Relaxed point defects in AgBiGeTe3 (Imm2)

Each is one defect in a periodic cell, named by the atoms that it adds and removes. Nearby atoms may have rearranged, and its site needn't be the most stable one. Unless it was free, the lattice is the bulk crystal's, which may come from another functional.

One Te vacancy (Ag8Bi8Ge8Te23), relaxed in r2SCAN+rVV10:
47
Lattice="-8.628 6.062 0 17.2561 0 0 0 0 -12.949" pbc="T T T"
Ag 8.628 0.045 -12.911
Ag 8.628 6.017 -12.911
Te 4.319 3.031 -12.832
Te 8.628 3.031 -12.787
Te 12.937 3.031 -12.832
Ge 6.326 3.031 -10.884
Ge 10.93 3.031 -10.884
Te 2.174 0.001 -10.833
Te 15.082 0.001 -10.833
Te -2.174 6.061 -10.833
Te 2.174 6.061 -10.833
Ge -2.196 3.031 -10.675
Ge 2.196 3.031 -10.675
Te -4.285 3.031 -8.733
Te 0 3.031 -8.708
Te 4.285 3.031 -8.733
Bi 8.628 0.032 -8.636
Bi 8.628 6.03 -8.636
Bi 4.314 0 -8.522
Bi 12.942 0 -8.522
Te 8.628 3.031 -8.355
Ag 6.425 3.031 -6.521
Ag 10.831 3.031 -6.521
Ag -2.098 3.031 -6.446
Ag 2.098 3.031 -6.446
Te 2.112 0.218 -6.271
Te 15.144 0.218 -6.271
Te -2.112 5.844 -6.271
Te 2.112 5.844 -6.271
Te 4.414 3.031 -4.434
Te 8.628 3.031 -4.378
Te 12.842 3.031 -4.434
Ge 4.314 0 -4.229
Ge 12.942 0 -4.229
Ge 8.628 0.168 -4.175
Ge 8.628 5.894 -4.175
Bi -1.626 3.031 -2.575
Bi 1.626 3.031 -2.575
Te 2.168 0.03 -2.144
Te 15.088 0.03 -2.144
Bi 6.441 3.031 -2.132
Bi 10.815 3.031 -2.132
Te -2.168 6.032 -2.144
Te 2.168 6.032 -2.144
Ag 4.314 0 -0.039
Ag 12.942 0 -0.039
Te 0 3.031 -0.042

One Ag vacancy (Ag7Bi8Ge8Te24), relaxed in r2SCAN+rVV10:
47
Lattice="-8.628 6.062 0 17.2561 0 0 0 0 -12.949" pbc="T T T"
Te 8.628 2.835 -12.787
Te -4.314 3.031 -12.795
Te 4.314 3.031 -12.795
Te 0 3.227 -12.787
Te 2.135 0 -10.895
Te 15.121 0 -10.895
Te 6.433 0 -10.842
Te 10.823 0 -10.842
Ge -2.143 3.032 -10.725
Ge 2.143 3.032 -10.725
Ge 6.485 3.03 -10.725
Ge 10.771 3.03 -10.725
Bi 4.257 0 -8.727
Bi 12.999 0 -8.727
Te 0 3.031 -8.655
Te 8.628 3.031 -8.655
Bi 0 0 -8.603
Bi 8.628 0 -8.566
Te -4.314 3.031 -8.624
Te 4.314 3.031 -8.624
Ag -2.184 3.04 -6.498
Ag 2.184 3.04 -6.498
Ag 6.444 3.022 -6.498
Ag 10.812 3.022 -6.498
Te 2.136 0 -6.334
Te 6.475 0 -6.343
Te 10.781 0 -6.343
Te 15.12 0 -6.334
Te -4.314 3.031 -4.381
Te 0 3.029 -4.395
Te 4.314 3.031 -4.381
Te 8.628 3.033 -4.395
Ge 0 0 -4.298
Ge 8.628 0 -4.341
Ge 4.261 0 -4.155
Ge 12.995 0 -4.155
Te 2.17 0 -2.19
Te 6.41 0 -2.215
Te 10.846 0 -2.215
Te 15.086 0 -2.19
Bi -2.144 3.027 -2.132
Bi 2.144 3.027 -2.132
Bi 6.484 3.035 -2.132
Bi 10.772 3.035 -2.132
Ag 4.315 0 -0.043
Ag 8.628 0 -0.037
Ag 12.941 0 -0.043
